Relaxed structures from a DFT study of the reaction Si-Si + NH3 → Si-NH2 + H-Si of one molecule with one Si-Si bond in hydrogenated amorphous silicon carbide (SiC:H) with 42% H (modelled as Si40C44H60)

They can include metastable forms, forms that only their symmetry keeps from distorting, and reference structures, such as a clean host or a free molecule. Many lattices were held, and may come from another functional. Learned potentials proposed many of the starting structures, and made any amorphous part.

A cell of the film with the gas or its products, at a minimum along the reaction's path (44 C, 63 H, 1 N and 40 Si atoms), relaxed in r2SCAN+rVV10:
148
Lattice="11.5108 0.0147 0.3365 0.017 11.3964 0.351 0.337 0.3487 11.2962" pbc="T T T"
C 2.878 0.759 0.263
H 7.39 1.313 0.412
Si 1.113 1.44 0.428
H 10.26 3.811 0.489
H 6.558 8.182 0.527
C 4.587 3.495 0.551
H 8.528 6.494 0.597
C 7.99 0.532 0.93
H 3.778 4.135 0.919
Si 10.255 8.108 0.918
C 11.126 0.317 0.997
H 5.325 10.064 1.103
Si 9.592 1.483 1.252
H 5.169 3.152 1.412
H 9.86 5.74 1.399
C 9.237 6.643 1.423
H 6.864 5.247 1.54
H 2.249 7.526 1.535
Si 1.623 8.918 1.746
H 0.77 4.843 1.924
C 1.08 2.489 1.983
H 1.86 3.265 1.999
N 0.784 5.85 2.019
H 0.106 2.974 2.12
C 5.227 10.437 2.13
H 2.948 5.244 2.184
Si 3.564 11.378 2.228
Si 6.69 0.118 2.281
H 4.665 6.637 2.378
H 6.613 8.352 2.416
C 11.213 8.861 2.417
H 6.134 1.487 2.511
H 7.831 4.214 2.574
C 7.184 5.103 2.58
H 11.361 6.186 2.569
H 9.654 1.967 2.665
Si 2.256 6.473 2.744
H 8.187 8.948 2.767
C 2.725 9.821 2.904
Si 11.011 10.665 2.851
H 3.781 2.202 3.046
Si 8.249 6.612 2.975
H 6.291 4.864 3.152
C 4.128 7.154 3.187
C 7.405 8.272 3.167
Si 4.374 9.045 3.229
C 3.352 1.214 3.258
H 9.623 10.787 3.343
Si 1.511 1.45 3.541
H 11.286 4.686 4.003
C 0.624 11.166 4.006
C 1.196 7.797 4.149
H 3.857 0.831 4.151
H 1.948 5.294 4.166
Si 10.84 8.099 4.227
H 4.091 4.778 4.441
C 7.278 10.99 4.353
C 9.38 6.627 4.472
Si 1.773 9.676 4.486
H 8.323 11.274 4.478
H 0.604 3.41 4.596
H 6.679 0.234 4.682
Si 6.874 9.197 4.737
Si 4.495 6.187 4.764
H 8.398 3.732 4.919
H 9.767 0.457 5.038
C 1.238 2.63 5.036
Si 10.38 5.189 5.041
C 5.028 9.271 4.961
H 9.854 2.751 5.135
H 6.424 4.77 5.055
H 2.218 3.119 5.158
Si 1.564 6.349 5.215
C 9.348 3.665 5.463
C 6.251 5.773 5.461
H 4.76 8.321 5.45
Si 10.986 11.068 5.746
H 4.487 0.382 5.808
C 10.549 9.193 5.775
Si 7.96 6.592 5.852
C 3.16 6.637 6.112
C 7.539 8.338 6.292
C 11.478 5.946 6.417
C 2.489 9.849 6.39
Si 4.368 10.306 6.354
H 5.951 5.56 6.5
H 8.242 11.529 6.497
Si 0.592 2.176 6.765
H 3.318 5.889 6.904
Si 9.035 9.199 6.9
C 11.521 0.398 7.038
Si 11.36 7.831 7.001
Si 2.305 8.091 7.036
Si 9.132 3.813 7.288
C 8.449 10.959 7.405
C 8.417 5.583 7.455
Si 0.272 4.962 7.645
H 5.351 7.199 7.558
Si 6.353 8.271 7.749
H 1.726 4.667 7.772
H 7.404 5.298 7.795
Si 1.507 10.831 7.837
H 3.786 0.431 7.917
H 6.347 1.113 7.867
H 8.121 2.901 7.9
C 5.477 9.909 7.856
C 10.82 3.391 8.037
C 9.972 8.137 8.238
Si 6.856 11.112 8.393
Si 9.952 11.465 8.398
C 2.839 0.339 8.466
H 4.405 3.285 8.452
Si 2.176 2.098 8.576
Si 8.847 6.79 8.82
C 2.695 7.858 8.84
H 4.852 9.89 8.759
H 2.572 6.783 9.04
H 3.753 8.081 9.024
C 3.592 3.172 9.184
H 11.478 5.823 9.157
C 7.291 7.723 9.311
H 3.216 4.177 9.42
Si 10.376 9.505 9.433
C 0.613 10.125 9.383
C 9.922 0.949 9.662
Si 10.702 2.65 9.789
H 6.605 7.01 9.799
C 0.924 2.045 9.927
H 9.337 6.042 10.009
Si 1.612 8.746 10.08
C 7.209 10.759 10.178
H 11.334 7.138 10.328
Si 11.563 0.337 10.404
H 5.579 1.704 10.369
H 4.745 10.84 10.443
Si 7.659 9.002 10.637
Si 3.322 11.166 10.587
H 6.353 11.139 10.738
Si 4.344 2.437 10.774
C 0.374 7.617 10.8
Si 8.764 11.311 11.03
C 9.454 9.496 11.093
H 5.583 4.469 11.229
H 8.953 3.734 11.276
C 2.67 9.574 11.327
C 9.979 3.352 11.371
H 0.825 6.825 11.41
H 3.604 8.997 11.463

A cell of the film after the reaction (44 C, 63 H, 1 N and 40 Si atoms), relaxed in r2SCAN+rVV10:
148
Lattice="11.5108 0.0147 0.3365 0.017 11.3964 0.351 0.337 0.3487 11.2962" pbc="T T T"
C 2.804 0.76 0.274
H 0.523 6.481 0.26
H 7.211 1.226 0.35
Si 1.004 1.433 0.432
H 6.544 8.074 0.535
C 4.454 3.522 0.642
H 8.823 6.176 0.619
C 7.879 0.527 0.902
C 10.922 0.418 0.994
H 1.837 5.452 1.049
Si 10.253 8.074 0.979
H 3.648 4.066 1.144
H 5.324 10.092 1.111
Si 9.42 1.565 1.2
H 5.141 3.156 1.412
H 6.816 5.362 1.466
C 9.347 6.554 1.505
H 2.062 7.703 1.527
H 1.129 10.714 1.528
H 10.108 5.796 1.748
Si 1.543 9.309 1.659
C 1.008 2.458 1.992
H 1.826 3.184 1.99
N 1.901 5.471 2.061
C 5.209 10.454 2.139
Si 6.655 0.133 2.303
H 4.644 6.606 2.338
Si 3.535 11.383 2.254
H 6.655 8.436 2.391
H 11.569 3.006 2.468
H 7.709 4.251 2.484
H 1.217 4.851 2.472
C 7.101 5.167 2.509
C 11.143 8.87 2.458
H 6.106 1.502 2.556
H 9.452 2.11 2.593
Si 2.295 6.97 2.805
H 8.238 8.965 2.811
Si 10.964 10.698 2.819
Si 8.225 6.616 2.959
C 2.766 9.792 2.975
H 3.714 2.227 3.061
H 6.187 4.948 3.053
C 4.146 7.151 3.155
C 7.423 8.297 3.158
Si 4.411 9.059 3.237
C 3.305 1.23 3.27
H 9.601 10.827 3.399
Si 1.454 1.422 3.542
H 11.301 4.896 3.863
C 0.594 11.138 4.012
H 3.807 0.854 4.168
C 1.19 7.706 4.161
Si 10.812 8.078 4.202
H 1.849 5.103 4.334
H 4.048 4.761 4.381
C 7.251 10.994 4.373
C 9.322 6.626 4.476
Si 1.758 9.668 4.503
H 8.29 11.298 4.495
H 0.543 3.379 4.609
H 6.638 0.223 4.704
Si 6.884 9.19 4.747
H 8.464 3.709 4.777
Si 4.462 6.151 4.754
C 1.174 2.593 5.038
H 6.413 4.761 4.965
Si 10.376 5.224 4.979
C 5.041 9.231 4.973
H 9.742 0.413 5.07
H 9.917 2.747 5.051
H 2.156 3.075 5.165
Si 1.534 6.221 5.251
C 9.398 3.663 5.351
C 6.223 5.738 5.424
H 4.786 8.267 5.441
H 4.475 0.328 5.808
Si 7.927 6.564 5.84
C 10.546 9.139 5.782
Si 10.963 11.019 5.753
C 3.138 6.599 6.116
C 7.522 8.304 6.3
C 11.42 5.928 6.426
C 2.465 9.808 6.406
Si 4.35 10.254 6.364
H 5.926 5.466 6.45
H 8.216 11.461 6.512
Si 0.541 2.13 6.764
H 3.349 5.868 6.913
Si 9.027 9.143 6.911
Si 11.333 7.791 7.016
Si 2.273 8.048 7.039
C 11.492 0.343 7.056
Si 9.104 3.772 7.181
C 8.387 5.532 7.424
C 8.426 10.891 7.42
H 5.344 7.137 7.545
H 8.068 2.825 7.685
H 1.659 4.618 7.746
H 7.378 5.248 7.777
Si 6.333 8.219 7.754
H 3.736 0.451 7.897
H 6.335 1.046 7.908
C 5.443 9.851 7.875
Si 1.479 10.798 7.866
C 10.754 3.339 7.995
Si 11.714 4.927 7.968
C 9.959 8.089 8.259
Si 6.834 11.04 8.415
Si 9.921 11.404 8.41
C 2.801 0.341 8.465
H 4.331 3.32 8.496
Si 2.113 2.091 8.583
Si 8.83 6.728 8.806
C 2.651 7.792 8.845
H 4.815 9.829 8.776
H 2.471 6.721 9.026
H 3.721 7.955 9.025
C 3.508 3.189 9.214
H 11.423 5.756 9.163
C 7.275 7.652 9.308
H 3.104 4.187 9.436
C 0.595 10.089 9.437
Si 10.361 9.453 9.467
C 9.851 0.907 9.653
Si 10.609 2.626 9.754
H 6.593 6.93 9.788
C 0.844 2.049 9.92
H 9.31 5.972 9.992
Si 1.637 8.722 10.118
C 7.186 10.665 10.193
Si 11.482 0.343 10.428
H 5.522 1.792 10.426
H 11.415 7.041 10.45
H 4.772 10.989 10.417
Si 3.331 11.182 10.575
Si 7.648 8.914 10.652
H 6.325 11.037 10.749
Si 4.251 2.472 10.821
C 0.421 7.588 10.902
H 8.774 3.722 11.087
C 9.435 9.426 11.125
Si 8.721 11.254 11.052
C 9.805 3.383 11.265
H 5.346 4.59 11.32
C 2.775 9.545 11.293
H 3.679 8.935 11.463
H 10.365 4.233 11.675

A cell of the film with the gas or its products, at a minimum along the reaction's path (44 C, 63 H, 1 N and 40 Si atoms), relaxed in r2SCAN+rVV10:
148
Lattice="10.943 0.0954 0.0464 0.0958 11.2304 -0.11 0.0471 -0.1086 11.5707" pbc="T T T"
C 7.866 3.89 0.014
Si 8.379 5.659 -0.014
H 0.785 7.393 -0.035
H 9.14 8.023 0.001
H 3.06 1.044 0.094
H 7.11 7.775 0.084
H 9.038 9.662 0.128
H 7.857 10.855 0.114
C 6.874 6.709 0.201
H 5.632 11.008 0.157
Si 3.995 4.314 0.325
Si 1.721 9.59 0.701
C 0.256 10.755 0.667
Si 3.075 6.889 0.784
C 1.4 7.751 0.795
H 2.746 3.816 0.977
H 10.616 5.897 1.028
C 4.537 8.024 1.095
H 10.3 10.468 1.201
H 0.487 0.362 1.409
C 6.979 1.738 1.44
C 9.592 5.852 1.416
H 6.033 1.191 1.55
Si 6.899 3.648 1.636
C 5.307 4.747 1.643
H 0.334 2.8 1.724
Si 5.82 6.66 1.698
H 0.911 7.442 1.72
C 10.177 2.909 1.753
H 2.954 5.951 1.937
H 9.411 6.797 1.929
H 3.103 11.143 1.968
C 2.68 10.152 2.182
H 7.598 1.352 2.267
H 9.833 2.009 2.276
H 4.818 4.434 2.574
Si 3.992 8.934 2.608
Si 9.558 4.443 2.659
H 10.164 8.437 2.699
H 7.675 7.58 2.952
H 2.001 10.289 3.033
C 7.791 4.171 3.245
H 4.721 1.046 3.329
C 6.732 7.138 3.322
H 3.306 7.802 3.337
C 10.425 8.116 3.714
H 9.367 0.068 3.779
H 10.495 4.734 3.783
H 10.241 7.047 3.82
H 0.566 8.176 3.782
H 7.832 3.269 3.883
H 4.65 5.537 3.947
C 5.098 9.641 3.871
H 0.202 10.791 3.922
H 2.169 1.381 4.069
H 5.336 2.701 4.265
Si 7.043 5.589 4.31
Si 5.166 0.182 4.45
H 7.59 0.41 4.373
C 10.153 10.933 4.438
Si 6.268 8.454 4.644
C 5.215 5.32 4.862
H 2.663 3.64 5.018
Si 9.649 9.227 4.977
C 6.844 0.587 5.154
H 9.277 5.725 5.182
H 2.532 8.995 5.184
H 2.937 6.609 5.322
H 6.915 1.641 5.429
Si 4.985 3.572 5.405
Si 3.936 9.463 5.384
Si 2.527 1.342 5.519
C 7.825 9.074 5.464
H 9.862 2.194 5.561
C 8.323 5.891 5.701
C 3.876 0.094 5.834
H 1.006 5.737 5.779
C 3.142 3.134 5.886
Si 10.184 0.819 6.034
H 0.292 4.149 6.029
Si 4.241 6.437 6.028
H 1.371 10.744 6.02
C 5.036 8.111 6.171
C 1.082 0.558 6.446
C 0.825 4.964 6.534
Si 7.451 10.686 6.467
Si 8.446 7.657 6.587
H 0.145 7.951 6.69
C 10.147 8.6 6.681
C 6.267 3.613 6.77
Si 7.948 4.494 6.992
H 6.492 2.61 7.142
H 10.003 3.012 7.293
Si 2.424 4.29 7.254
H 0.155 5.372 7.299
C 8.973 0.209 7.422
H 5.325 1.581 7.449
Si 4.545 0.354 7.529
C 3.817 5.528 7.62
C 6.005 10.351 7.756
C 9.13 3.235 7.913
Si 5.775 8.447 7.896
H 1.374 7.086 7.973
H 2.824 9.391 8.005
Si 5.13 4.267 8.13
Si 9.929 9.898 8.091
C 7.489 7.702 8.186
Si 1.39 0.583 8.274
H 0.526 1.714 8.67
H 9.557 3.848 8.713
Si 7.71 5.909 8.738
Si 8.69 1.583 8.789
C 3.237 0.828 8.858
C 2.149 3.647 9.01
C 1.701 7.289 8.997
C 0.532 10.379 9.006
H 1.224 3.11 9.194
Si 3.427 6.543 9.175
Si 1.917 9.134 9.189
Si 3.738 2.672 9.277
C 6.264 4.904 9.442
C 4.874 7.738 9.437
Si 6.596 10.943 9.419
Si 8.161 9.083 9.467
H 2.102 4.546 9.636
C 7.031 1.523 9.7
H 9.961 5.216 9.676
H 0.987 6.798 9.663
H 9.669 6.923 9.777
C 9.187 5.953 9.899
Si 6.525 3.26 10.342
Si 5.578 6.266 10.466
H 7.158 8.724 10.546
Si 3.503 0.031 10.56
C 9.522 1.367 10.556
Si 0.07 0.214 10.67
H 1.248 1.127 10.731
C 2.791 9.599 10.734
C 5.322 10.572 10.744
C 4.755 2.853 10.883
H 10.625 3.863 10.928
C 3.778 5.776 10.91
Si 4.547 8.863 10.933
H 10.384 8.854 10.934
N 9.376 8.788 11.079
Si 7.847 0.953 11.364
H 4.76 1.967 11.523
Si 9.635 2.945 11.547

A cell of the film with the gas or its products, at a minimum along the reaction's path (44 C, 63 H, 1 N and 40 Si atoms), relaxed in r2SCAN+rVV10:
148
Lattice="10.943 0.0954 0.0464 0.0958 11.2304 -0.11 0.0471 -0.1086 11.5707" pbc="T T T"
H 0.818 7.282 -0.052
C 7.941 3.897 0.003
H 3.113 1.037 0.096
C 6.947 6.765 0.146
H 5.652 11.006 0.16
Si 4.079 4.306 0.311
H 10.15 9.635 0.307
C 10.93 10.388 0.482
Si 1.655 9.47 0.631
Si 3.146 6.836 0.767
C 1.465 7.625 0.76
H 2.834 3.804 0.969
H 10.665 5.891 1.02
C 4.566 8.028 1.084
H 8.121 9.152 1.224
C 7.051 1.738 1.431
C 9.646 5.848 1.418
H 10.685 10.949 1.394
H 6.112 1.181 1.561
Si 6.976 3.655 1.618
C 5.401 4.769 1.604
H 0.4 2.776 1.718
C 10.244 2.896 1.739
Si 5.901 6.697 1.661
H 0.985 7.341 1.699
H 3.082 5.904 1.928
H 9.469 6.806 1.908
H 8.35 10.585 1.912
H 2.971 11.136 1.889
N 7.994 9.653 2.109
C 2.581 10.134 2.112
H 6.981 9.762 2.217
H 7.677 1.394 2.27
H 9.893 1.996 2.26
H 4.916 4.481 2.545
Si 9.621 4.436 2.649
Si 3.938 8.938 2.572
H 10.32 8.416 2.68
H 7.728 7.572 2.98
H 1.914 10.245 2.976
C 7.853 4.157 3.234
H 4.745 1.019 3.322
C 6.779 7.12 3.312
H 3.232 7.814 3.287
C 10.522 8.105 3.705
H 9.424 0.104 3.767
H 10.557 4.709 3.779
H 10.325 7.038 3.818
C 5.076 9.604 3.849
H 7.889 3.254 3.87
H 4.7 5.523 3.938
H 0.652 8.156 3.857
H 0.246 10.797 3.916
H 2.231 1.363 4.052
H 5.392 2.687 4.244
H 7.609 0.336 4.348
Si 7.091 5.574 4.29
Si 5.182 0.145 4.44
C 10.195 10.946 4.424
Si 6.302 8.44 4.62
C 5.268 5.302 4.851
Si 9.673 9.227 4.911
H 2.728 3.628 5.008
C 6.869 0.546 5.13
H 9.325 5.717 5.149
H 2.559 8.95 5.226
H 3.008 6.609 5.317
H 6.948 1.609 5.369
Si 5.044 3.554 5.389
Si 3.963 9.427 5.395
Si 2.57 1.336 5.505
H 9.881 2.204 5.538
C 7.856 9.063 5.456
C 8.375 5.879 5.677
C 3.901 0.063 5.829
H 1.074 5.719 5.762
C 3.206 3.118 5.874
Si 10.222 0.833 6.014
H 0.364 4.13 6.014
Si 4.311 6.425 6.023
H 1.395 10.774 6.04
C 5.104 8.104 6.18
C 1.118 0.598 6.442
C 0.893 4.948 6.52
Si 7.503 10.675 6.459
Si 8.507 7.651 6.559
H 0.202 7.958 6.605
C 10.195 8.597 6.622
C 6.331 3.591 6.752
Si 8.011 4.481 6.964
H 6.562 2.587 7.117
Si 2.491 4.277 7.242
H 10.072 3.012 7.292
H 0.221 5.357 7.282
C 9.02 0.208 7.401
H 5.348 1.571 7.416
Si 4.571 0.341 7.508
C 3.89 5.511 7.609
C 6.061 10.354 7.766
C 9.188 3.229 7.898
H 1.456 7.059 7.923
Si 5.858 8.442 7.909
H 2.89 9.385 7.977
Si 9.988 9.883 8.034
Si 5.201 4.248 8.116
C 7.575 7.684 8.189
Si 1.432 0.594 8.27
H 0.593 1.713 8.74
H 9.6 3.84 8.709
Si 7.799 5.881 8.726
Si 8.752 1.578 8.764
C 3.284 0.821 8.859
C 0.59 10.373 8.935
C 2.217 3.644 9.004
C 1.768 7.27 8.951
Si 1.955 9.117 9.139
H 1.291 3.112 9.192
Si 3.492 6.529 9.157
Si 3.801 2.665 9.274
C 6.342 4.887 9.423
C 4.939 7.732 9.43
Si 6.486 11.047 9.403
Si 8.536 8.758 9.538
H 2.172 4.548 9.622
H 1.038 6.796 9.613
H 7.788 10.188 9.604
C 7.082 1.519 9.689
H 10.069 5.213 9.668
C 9.273 5.924 9.893
H 9.736 6.923 9.899
Si 6.598 3.268 10.345
Si 5.654 6.262 10.439
C 9.584 1.373 10.53
Si 3.499 0.004 10.564
Si 0.049 0.081 10.651
C 2.803 9.567 10.71
C 5.344 10.549 10.755
H 1.253 0.933 10.904
C 4.831 2.836 10.874
H 10.717 3.866 10.927
C 3.862 5.755 10.883
Si 4.553 8.839 10.925
Si 7.917 0.978 11.352
H 4.833 1.95 11.514
Si 9.719 2.947 11.529
Si 8.5 5.574 11.549
H 7.307 7.699 11.518
H 7.97 10.754 11.467

A cell of the film after the reaction (44 C, 63 H, 1 N and 40 Si atoms), relaxed in r2SCAN+rVV10:
148
Lattice="10.943 0.0954 0.0464 0.0958 11.2304 -0.11 0.0471 -0.1086 11.5707" pbc="T T T"
Si 9.605 3.036 0.02
Si 8.407 5.642 0.021
H 0.766 7.379 -0.018
H 3.024 1.074 0.107
C 7.881 3.87 0.057
H 7.872 10.842 0.086
C 6.887 6.67 0.249
H 7.144 7.728 0.193
H 5.614 11.038 0.173
H 8.99 8.444 0.264
Si 4.006 4.305 0.354
C 0.169 10.643 0.623
Si 1.685 9.565 0.7
Si 3.079 6.88 0.803
C 1.404 7.723 0.801
H 10.167 10.253 0.915
H 2.752 3.804 0.995
H 10.635 5.876 1.058
C 4.538 8.023 1.119
H 0.241 0.216 1.463
C 6.993 1.73 1.483
C 9.613 5.825 1.451
H 6.048 1.179 1.589
Si 6.912 3.641 1.677
C 5.308 4.733 1.684
Si 5.819 6.644 1.733
H 0.92 7.421 1.732
H 0.335 2.75 1.781
C 10.179 2.879 1.803
H 9.424 6.778 1.942
H 3.068 11.148 1.949
H 2.97 5.945 1.961
C 2.652 10.157 2.176
H 7.611 1.341 2.308
H 9.814 1.986 2.323
H 4.811 4.411 2.608
Si 3.972 8.943 2.62
Si 9.574 4.428 2.699
H 10.133 8.453 2.659
H 7.671 7.595 2.97
H 1.98 10.3 3.032
C 7.804 4.176 3.29
H 4.735 1.05 3.353
C 6.736 7.145 3.351
H 3.274 7.821 3.352
C 10.392 8.141 3.676
H 0.531 8.211 3.747
H 9.371 0.1 3.752
H 10.51 4.714 3.828
H 10.216 7.073 3.794
H 7.834 3.276 3.933
C 5.083 9.639 3.896
H 0.189 10.793 3.911
H 4.673 5.548 3.974
H 2.217 1.403 4.061
H 5.353 2.71 4.29
Si 7.062 5.605 4.348
H 7.595 0.415 4.403
C 10.139 10.957 4.423
Si 5.17 0.18 4.472
Si 6.261 8.455 4.671
C 5.233 5.332 4.893
Si 9.622 9.245 4.942
H 2.684 3.667 5.043
C 6.847 0.588 5.183
H 9.294 5.776 5.235
H 2.532 8.995 5.233
Si 5.004 3.583 5.43
H 2.949 6.612 5.351
Si 3.937 9.469 5.418
Si 2.551 1.367 5.516
H 6.908 1.644 5.453
H 9.83 2.231 5.536
C 7.82 9.082 5.501
H 1.021 5.736 5.806
C 8.336 5.929 5.753
C 3.88 0.104 5.858
C 3.162 3.149 5.906
Si 10.185 0.866 6.002
H 1.378 10.795 6.008
H 0.307 4.151 6.063
Si 4.252 6.438 6.059
C 5.046 8.113 6.204
C 1.085 0.609 6.433
Si 7.453 10.689 6.495
C 0.841 4.967 6.566
H 0.178 7.957 6.602
C 10.193 8.631 6.631
Si 8.46 7.702 6.656
C 6.284 3.624 6.795
Si 7.96 4.511 7.024
H 6.516 2.622 7.166
H 9.998 3.001 7.281
Si 2.441 4.294 7.283
H 0.173 5.376 7.332
C 8.997 0.225 7.423
Si 4.558 0.366 7.548
H 5.348 1.586 7.459
C 3.835 5.53 7.649
C 6.013 10.357 7.783
C 9.144 3.238 7.921
Si 5.775 8.45 7.928
Si 10.133 10.009 7.916
H 1.405 7.094 7.966
H 2.899 9.393 8.018
Si 5.15 4.269 8.16
Si 1.429 0.644 8.268
C 7.507 7.725 8.289
H 0.543 1.751 8.674
H 9.602 3.847 8.705
Si 8.713 1.595 8.821
Si 7.735 5.9 8.791
C 3.252 0.853 8.87
H 9.33 9.306 8.92
C 2.169 3.659 9.044
C 1.717 7.304 8.994
C 0.61 10.419 8.956
H 1.243 3.129 9.242
Si 3.434 6.54 9.204
Si 1.964 9.144 9.181
Si 3.759 2.684 9.307
C 6.282 4.893 9.477
C 4.873 7.736 9.469
Si 6.583 10.944 9.452
C 7.053 1.506 9.726
H 2.128 4.563 9.661
H 9.965 5.142 9.7
H 0.978 6.841 9.655
Si 7.926 8.998 9.773
C 9.212 5.894 9.931
H 9.694 6.866 9.886
Si 6.546 3.245 10.381
Si 5.591 6.258 10.502
Si 3.475 0.052 10.585
C 9.539 1.363 10.574
Si 0.066 0.176 10.669
H 6.826 8.717 10.738
H 10.176 8.761 10.688
C 2.784 9.605 10.749
H 1.245 1.089 10.755
C 5.287 10.609 10.764
C 4.774 2.845 10.913
C 3.791 5.766 10.935
N 9.193 8.747 10.923
H 10.652 3.848 10.994
Si 4.548 8.878 10.958
Si 7.866 0.942 11.407
H 4.769 1.955 11.547
